Relaxed structures from a DFT study of interstitial O at the perfect 60° dislocation in Si (Fd-3m)

They can include metastable forms and reference structures, such as a clean host or a free molecule. Learned potentials proposed many of the starting structures, and made any amorphous part.

The defect in the dipole's cell (OSi576), relaxed in r2SCAN:
577
Lattice="18.2425 -18.9558 -1.0481 21.6862 18.9558 0.6063 0 0 15.3992" pbc="T T T"
Si 23.813 -0.399 -0.181
Si 25.954 0.448 -0.192
Si 17.617 -2.761 -0.06
Si 19.831 -16.2 0.011
Si 22.114 -15.402 0.023
Si 15.47 -3.597 0.008
Si 22.067 -3.563 -0.022
Si 24.261 -2.741 0.006
Si 15.487 -15.43 0.066
Si 15.636 -13.08 0.135
Si 22.274 -13.034 0.071
Si 17.841 -12.251 0.088
Si 24.547 -12.271 0.112
Si 17.884 -9.892 0.107
Si 24.589 -9.877 0.108
Si 20.094 -9.088 0.082
Si 13.496 -6.833 0.145
Si 20.036 -6.726 0.052
Si 26.831 -6.649 0.12
Si 15.636 -5.95 0.087
Si 22.244 -5.928 0.051
Si 29.079 -3.308 0.121
Si 11.298 -3.18 0.14
Si 13.537 -9.151 0.174
Si 26.845 -9.074 0.166
Si 29.085 -5.757 0.182
Si 11.338 -9.88 0.342
Si 31.547 -2.624 0.336
Si 10.894 -0.932 0.33
Si 32.245 -0.318 0.446
Si 9.126 -6.143 0.48
Si 38.817 -0.424 0.518
Si 34.52 0.404 0.517
Si 6.912 -6.786 0.602
Si 9.144 -3.857 0.585
Si 34.954 2.738 0.73
Si 4.997 -2.747 0.755
Si 30.796 3.845 0.896
Si 33.023 6.771 0.88
Si 5.441 -0.411 0.968
Si 7.715 0.311 1.037
Si 1.162 0.412 0.977
Si 30.809 6.13 1.001
Si 29.056 0.904 1.134
Si 8.403 2.62 1.133
Si 28.596 9.864 1.139
Si 28.644 3.152 1.333
Si 10.843 3.292 1.341
Si 10.841 5.746 1.295
Si 26.439 6.811 1.335
Si 13.085 9.066 1.312
Si 26.398 9.13 1.306
Si 24.305 13.065 1.349
Si 17.675 5.913 1.433
Si 24.295 5.935 1.396
Si 13.093 6.639 1.358
Si 19.887 6.709 1.431
Si 19.837 9.072 1.401
Si 15.343 9.864 1.374
Si 22.048 9.876 1.376
Si 22.099 12.235 1.395
Si 15.388 12.259 1.369
Si 17.669 13.021 1.412
Si 24.466 15.416 1.419
Si 15.62 2.727 1.495
Si 22.306 2.749 1.543
Si 17.827 3.548 1.515
Si 24.456 3.583 1.477
Si 17.873 15.389 1.48
Si 20.148 16.188 1.484
Si 13.972 -0.456 1.674
Si 20.532 -0.411 1.728
Si 16.109 0.39 1.663
Si 22.71 0.407 1.736
Si 27.186 -0.291 1.75
Si 18.762 -15.399 1.946
Si 18.737 -3.569 1.885
Si 25.534 -3.497 1.94
Si 14.369 -2.807 1.926
Si 20.916 -2.761 1.878
Si 16.525 -16.236 1.97
Si 18.929 -13.039 2.002
Si 21.167 -12.238 1.997
Si 21.216 -9.871 2.006
Si 16.79 -9.099 2.037
Si 23.453 -9.081 2.022
Si 16.73 -6.746 2.013
Si 23.412 -6.701 1.985
Si 18.912 -5.93 1.969
Si 25.646 -5.882 2.022
Si 12.36 -3.909 2.045
Si 27.781 -2.607 1.992
Si 14.574 -12.263 2.068
Si 14.607 -9.926 2.096
Si 27.972 -9.918 2.11
Si 30.225 -6.615 2.133
Si 12.431 -6.191 2.122
Si 32.516 -5.876 2.241
Si 10.233 -9.163 2.305
Si 32.637 -3.489 2.277
Si 34.994 -2.759 2.345
Si 31.175 0.71 2.265
Si 10.227 -6.864 2.366
Si 35.51 -0.428 2.439
Si 8.128 -2.952 2.545
Si 37.78 0.382 2.456
Si 5.866 -5.965 2.55
Si 5.944 -3.639 2.646
Si 33.956 3.614 2.671
Si 10.848 -0.899 2.774
Si 31.752 2.936 2.761
Si 34.054 5.944 2.775
Si 2.203 -0.399 2.901
Si 4.488 0.405 2.938
Si 8.571 -0.67 2.957
Si 4.959 2.743 2.995
Si 29.715 6.827 2.976
Si 29.695 9.129 3.036
Si 7.304 3.466 3.06
Si 7.421 5.857 3.093
Si 27.552 6.039 3.241
Si 9.709 6.601 3.197
Si 11.96 9.907 3.219
Si 25.31 9.93 3.226
Si 12.149 2.626 3.322
Si 14.284 5.88 3.305
Si 16.519 6.694 3.345
Si 23.19 6.726 3.319
Si 16.481 9.074 3.309
Si 23.137 9.08 3.294
Si 18.721 9.859 3.326
Si 18.774 12.227 3.335
Si 25.347 12.256 3.258
Si 21.017 13.027 3.331
Si 25.559 2.795 3.417
Si 14.394 3.497 3.384
Si 21.171 3.559 3.447
Si 27.651 3.712 3.368
Si 21.005 5.916 3.363
Si 21.209 15.387 3.396
Si 23.449 16.218 3.375
Si 12.688 0.307 3.503
Si 18.988 2.749 3.461
Si 17.215 -0.422 3.63
Si 19.378 0.403 3.622
Si 23.925 -0.39 3.681
Si 26.095 0.487 3.683
Si 22.1 -3.554 3.814
Si 17.617 -2.766 3.795
Si 24.318 -2.739 3.836
Si 19.827 -16.197 3.859
Si 15.468 -15.432 3.901
Si 22.109 -15.394 3.87
Si 22.273 -13.029 3.919
Si 17.839 -12.252 3.935
Si 20.097 -9.086 3.929
Si 20.043 -6.721 3.896
Si 15.632 -5.958 3.942
Si 22.255 -5.922 3.896
Si 15.475 -3.603 3.852
Si 11.22 -2.999 3.855
Si 15.629 -13.078 3.972
Si 24.545 -12.265 3.958
Si 17.885 -9.892 3.954
Si 24.59 -9.873 3.955
Si 26.846 -9.073 4.015
Si 13.506 -6.875 4.049
Si 26.834 -6.648 3.969
Si 29.086 -5.758 4.03
Si 29.076 -3.308 3.98
Si 13.539 -9.185 4.053
Si 11.333 -9.907 4.197
Si 31.507 -2.638 4.19
Si 32.063 -0.302 4.208
Si 9.135 -6.097 4.318
Si 34.409 0.41 4.326
Si 6.922 -6.758 4.444
Si 9.136 -3.799 4.41
Si 38.816 -0.43 4.366
Si 5.028 -2.749 4.62
Si 34.925 2.735 4.562
Si 33.012 6.741 4.737
Si 1.143 0.418 4.816
Si 30.801 3.78 4.771
Si 5.547 -0.424 4.857
Si 30.799 6.079 4.863
Si 7.888 0.289 4.975
Si 8.438 2.627 4.993
Si 28.598 9.889 4.984
Si 10.848 5.751 5.15
Si 26.427 6.849 5.132
Si 26.395 9.161 5.127
Si 10.858 3.301 5.2
Si 24.296 5.941 5.239
Si 13.097 6.64 5.21
Si 13.087 9.066 5.165
Si 15.343 9.864 5.225
Si 22.05 9.874 5.227
Si 22.101 12.234 5.246
Si 15.39 12.258 5.223
Si 24.312 13.059 5.209
Si 15.609 2.727 5.342
Si 28.718 2.973 5.327
Si 24.446 3.587 5.328
Si 17.672 5.909 5.284
Si 19.886 6.705 5.284
Si 19.837 9.07 5.252
Si 17.666 13.018 5.262
Si 17.838 15.384 5.312
Si 24.49 15.414 5.279
Si 20.125 16.185 5.323
Si 22.298 2.754 5.384
Si 17.824 3.542 5.365
Si 13.839 -0.502 5.497
Si 16.005 0.378 5.497
Si 22.707 0.411 5.546
Si 20.543 -0.413 5.554
Si 18.743 -3.573 5.728
Si 20.921 -2.762 5.709
Si 27.247 -0.319 5.683
Si 16.51 -16.232 5.81
Si 18.753 -15.403 5.793
Si 21.164 -12.242 5.847
Si 23.408 -6.706 5.835
Si 18.92 -5.931 5.816
Si 12.287 -3.74 5.809
Si 25.531 -3.507 5.795
Si 14.371 -2.811 5.764
Si 18.924 -13.042 5.851
Si 14.591 -12.277 5.922
Si 21.213 -9.873 5.856
Si 16.795 -9.097 5.886
Si 23.451 -9.086 5.872
Si 16.738 -6.743 5.861
Si 12.383 -6.065 5.938
Si 25.643 -5.89 5.873
Si 27.784 -2.638 5.863
Si 14.625 -9.951 5.955
Si 27.973 -9.914 5.96
Si 30.225 -6.608 5.984
Si 10.236 -9.146 6.145
Si 32.516 -5.866 6.091
Si 32.637 -3.474 6.13
Si 10.218 -6.843 6.205
Si 34.993 -2.753 6.191
Si 35.471 -0.416 6.247
Si 31.375 0.653 6.227
Si 37.76 0.385 6.284
Si 5.883 -5.96 6.407
Si 8.19 -2.951 6.42
Si 29.096 0.873 6.419
Si 5.988 -3.63 6.512
Si 34.001 3.623 6.535
Si 31.814 2.936 6.636
Si 34.071 5.949 6.63
Si 2.184 -0.395 6.723
Si 4.45 0.417 6.743
Si 4.958 2.748 6.834
Si 29.705 6.847 6.814
Si 8.774 -0.727 6.915
Si 7.304 3.481 6.899
Si 7.42 5.868 6.937
Si 29.698 9.147 6.876
Si 9.709 6.608 7.045
Si 27.576 3.881 7.138
Si 27.503 6.165 7.06
Si 23.143 9.081 7.145
Si 11.961 9.911 7.07
Si 25.327 9.906 7.085
Si 25.365 12.243 7.114
Si 12.152 2.595 7.181
Si 14.391 3.486 7.237
Si 14.281 5.872 7.158
Si 21.014 5.914 7.213
Si 16.516 6.688 7.195
Si 23.199 6.728 7.169
Si 16.48 9.068 7.157
Si 18.719 9.856 7.174
Si 18.773 12.224 7.183
Si 21.014 13.023 7.178
Si 21.204 15.383 7.227
Si 23.436 16.223 7.207
Si 18.993 2.748 7.311
Si 25.555 2.795 7.254
Si 21.177 3.554 7.3
Si 17.215 -0.418 7.444
Si 12.752 0.28 7.426
Si 23.81 -0.4 7.513
Si 19.39 0.401 7.451
Si 25.951 0.447 7.504
Si 17.617 -2.761 7.636
Si 19.831 -16.2 7.705
Si 22.114 -15.402 7.719
Si 20.035 -6.726 7.747
Si 22.244 -5.93 7.743
Si 15.469 -3.598 7.706
Si 22.069 -3.565 7.651
Si 24.265 -2.743 7.661
Si 15.486 -15.431 7.764
Si 15.635 -13.081 7.833
Si 22.275 -13.034 7.769
Si 17.841 -12.251 7.786
Si 24.548 -12.271 7.81
Si 17.884 -9.893 7.804
Si 24.589 -9.877 7.807
Si 20.094 -9.089 7.779
Si 13.495 -6.834 7.843
Si 26.833 -6.65 7.82
Si 15.635 -5.951 7.785
Si 11.298 -3.18 7.842
Si 13.536 -9.152 7.873
Si 26.845 -9.075 7.866
Si 29.087 -5.756 7.885
Si 29.08 -3.306 7.855
Si 11.336 -9.882 8.04
Si 10.894 -0.932 8.031
Si 31.55 -2.626 8.069
Si 32.243 -0.317 8.149
Si 9.126 -6.143 8.181
Si 38.819 -0.424 8.201
Si 34.519 0.403 8.217
Si 6.912 -6.786 8.303
Si 9.144 -3.857 8.287
Si 34.953 2.738 8.428
Si 4.997 -2.747 8.453
Si 30.792 3.84 8.594
Si 33.02 6.768 8.578
Si 5.442 -0.412 8.666
Si 7.715 0.311 8.736
Si 1.164 0.412 8.667
Si 30.805 6.126 8.699
Si 8.404 2.62 8.832
Si 28.595 9.864 8.84
Si 29.049 0.889 8.872
Si 28.641 3.142 9.041
Si 10.843 3.292 9.041
Si 10.841 5.746 8.995
Si 26.438 6.812 9.037
Si 13.086 9.064 9.013
Si 26.398 9.131 9.007
Si 24.305 13.065 9.046
Si 17.675 5.913 9.132
Si 24.294 5.934 9.095
Si 13.094 6.638 9.059
Si 19.887 6.709 9.13
Si 19.837 9.072 9.099
Si 15.344 9.862 9.072
Si 22.048 9.875 9.075
Si 22.099 12.235 9.092
Si 15.391 12.256 9.07
Si 17.671 13.02 9.11
Si 17.878 15.388 9.141
Si 24.466 15.416 9.114
Si 15.62 2.727 9.194
Si 22.305 2.748 9.242
Si 17.828 3.547 9.214
Si 24.455 3.582 9.175
Si 20.152 16.187 9.162
Si 13.973 -0.457 9.374
Si 20.529 -0.413 9.424
Si 16.111 0.389 9.362
Si 22.705 0.406 9.431
Si 27.158 -0.295 9.453
Si 18.768 -15.398 9.642
Si 18.741 -3.57 9.577
Si 25.454 -3.518 9.61
Si 14.372 -2.808 9.626
Si 20.921 -2.762 9.563
Si 16.536 -16.232 9.664
Si 18.93 -13.039 9.7
Si 21.167 -12.241 9.695
Si 21.21 -9.875 9.704
Si 16.791 -9.099 9.735
Si 23.445 -9.09 9.72
Si 16.73 -6.746 9.711
Si 23.396 -6.712 9.681
Si 18.913 -5.93 9.665
Si 25.623 -5.898 9.713
Si 12.362 -3.909 9.746
Si 27.657 -2.631 9.654
Si 14.575 -12.261 9.766
Si 14.608 -9.925 9.794
Si 27.972 -9.918 9.81
Si 30.223 -6.608 9.836
Si 12.432 -6.191 9.822
Si 32.529 -5.876 9.947
Si 32.754 -3.495 9.944
Si 10.234 -9.164 10.004
Si 35.071 -2.755 10.028
Si 31.192 0.707 9.98
Si 10.227 -6.864 10.066
Si 35.546 -0.417 10.126
Si 37.805 0.385 10.146
Si 8.126 -2.951 10.246
Si 5.865 -5.965 10.25
Si 5.941 -3.638 10.347
Si 33.959 3.618 10.371
Si 10.848 -0.899 10.476
Si 31.752 2.94 10.459
Si 34.054 5.947 10.473
Si 2.201 -0.399 10.595
Si 4.487 0.405 10.635
Si 8.57 -0.67 10.657
Si 4.958 2.742 10.693
Si 29.714 6.825 10.676
Si 29.695 9.128 10.736
Si 7.303 3.465 10.758
Si 7.42 5.857 10.792
Si 27.55 6.041 10.942
Si 9.709 6.602 10.896
Si 11.963 9.911 10.919
Si 25.309 9.932 10.925
Si 12.149 2.626 11.021
Si 14.285 5.88 11.005
Si 16.52 6.693 11.044
Si 23.189 6.726 11.019
Si 16.482 9.073 11.007
Si 23.136 9.081 10.994
Si 18.722 9.859 11.024
Si 18.778 12.227 11.033
Si 25.346 12.258 10.958
Si 21.019 13.027 11.029
Si 25.554 2.796 11.118
Si 14.395 3.496 11.084
Si 21.172 3.558 11.147
Si 27.646 3.714 11.07
Si 21.005 5.916 11.062
Si 21.206 15.388 11.085
Si 23.447 16.219 11.068
Si 12.689 0.307 11.203
Si 18.989 2.748 11.161
Si 17.216 -0.423 11.33
Si 19.379 0.401 11.322
Si 23.908 -0.391 11.381
Si 26.075 0.486 11.384
Si 22.079 -3.557 11.512
Si 17.625 -2.767 11.494
Si 24.285 -2.742 11.531
Si 19.828 -16.198 11.559
Si 15.499 -15.409 11.6
Si 22.107 -15.398 11.57
Si 22.268 -13.035 11.619
Si 17.848 -12.245 11.634
Si 20.097 -9.085 11.629
Si 20.039 -6.721 11.596
Si 15.635 -5.958 11.641
Si 22.249 -5.925 11.595
Si 15.481 -3.603 11.551
Si 11.221 -3 11.555
Si 15.641 -13.061 11.672
Si 24.539 -12.276 11.657
Si 17.887 -9.887 11.654
Si 24.576 -9.888 11.655
Si 26.826 -9.095 11.714
Si 13.508 -6.875 11.748
Si 26.791 -6.683 11.666
Si 29.025 -5.801 11.722
Si 28.756 -3.389 11.665
Si 13.54 -9.185 11.753
O 30.22 -2.645 11.772
Si 11.334 -9.907 11.896
Si 31.859 -2.531 11.888
Si 32.228 -0.203 11.916
Si 9.135 -6.097 12.018
Si 34.514 0.472 12.029
Si 6.922 -6.758 12.144
Si 9.136 -3.799 12.11
Si 38.824 -0.429 12.065
Si 5.021 -2.748 12.32
Si 34.966 2.782 12.264
Si 33.012 6.741 12.437
Si 1.148 0.417 12.516
Si 30.799 3.781 12.471
Si 5.542 -0.423 12.557
Si 30.798 6.079 12.562
Si 7.885 0.29 12.674
Si 8.436 2.627 12.693
Si 28.598 9.889 12.683
Si 10.848 5.751 12.849
Si 26.425 6.852 12.831
Si 26.394 9.164 12.827
Si 10.858 3.3 12.899
Si 24.295 5.942 12.939
Si 13.097 6.641 12.91
Si 13.088 9.067 12.864
Si 15.346 9.862 12.925
Si 22.049 9.876 12.927
Si 22.101 12.237 12.946
Si 15.4 12.254 12.924
Si 24.311 13.061 12.909
Si 15.609 2.726 13.042
Si 28.717 2.966 13.022
Si 24.444 3.588 13.03
Si 17.672 5.909 12.984
Si 19.886 6.706 12.984
Si 19.837 9.071 12.952
Si 17.675 13.016 12.963
Si 17.87 15.38 13.014
Si 24.481 15.416 12.98
Si 20.144 16.184 13.023
Si 22.297 2.754 13.085
Si 17.825 3.541 13.065
Si 13.841 -0.502 13.197
Si 16.006 0.378 13.198
Si 20.541 -0.414 13.258
Si 22.704 0.41 13.251
Si 18.746 -3.572 13.434
Si 20.924 -2.762 13.42
Si 27.228 -0.324 13.377
Si 16.52 -16.228 13.514
Si 18.76 -15.402 13.496
Si 21.164 -12.244 13.548
Si 23.393 -6.716 13.537
Si 18.921 -5.931 13.518
Si 12.29 -3.74 13.508
Si 25.442 -3.525 13.517
Si 14.374 -2.811 13.463
Si 18.925 -13.042 13.552
Si 14.595 -12.274 13.623
Si 21.207 -9.877 13.557
Si 16.797 -9.096 13.587
Si 23.444 -9.094 13.573
Si 16.739 -6.742 13.563
Si 12.384 -6.065 13.637
Si 25.622 -5.904 13.578
Si 27.649 -2.66 13.597
Si 14.626 -9.949 13.655
Si 27.971 -9.913 13.658
Si 30.217 -6.6 13.676
Si 10.237 -9.146 13.844
Si 32.522 -5.861 13.784
Si 10.219 -6.844 13.904
Si 32.742 -3.472 13.861
Si 35.059 -2.748 13.908
Si 31.398 0.661 13.923
Si 35.505 -0.407 13.96
Si 37.783 0.389 13.992
Si 5.882 -5.96 14.106
Si 8.188 -2.951 14.119
Si 29.106 0.854 14.082
Si 5.985 -3.629 14.211
Si 34.005 3.63 14.237
Si 31.816 2.944 14.337
Si 34.073 5.954 14.332
Si 2.18 -0.395 14.429
Si 4.447 0.417 14.446
Si 4.957 2.748 14.535
Si 29.706 6.846 14.514
Si 8.772 -0.727 14.614
Si 7.303 3.48 14.6
Si 7.419 5.867 14.637
Si 29.699 9.146 14.575
Si 9.708 6.609 14.745
Si 27.575 3.881 14.83
Si 27.503 6.165 14.757
Si 23.142 9.083 14.845
Si 11.962 9.917 14.766
Si 25.327 9.907 14.786
Si 25.364 12.245 14.814
Si 12.151 2.595 14.88
Si 14.391 3.486 14.937
Si 14.281 5.872 14.857
Si 21.013 5.915 14.914
Si 16.516 6.688 14.895
Si 23.198 6.729 14.87
Si 16.48 9.068 14.859
Si 18.719 9.857 14.876
Si 18.775 12.224 14.887
Si 21.015 13.025 14.881
Si 21.199 15.385 14.94
Si 23.432 16.223 14.914
Si 18.993 2.749 15.012
Si 25.555 2.795 14.956
Si 21.177 3.555 15.001
Si 17.215 -0.418 15.146
Si 12.751 0.281 15.125
Si 19.39 0.401 15.154
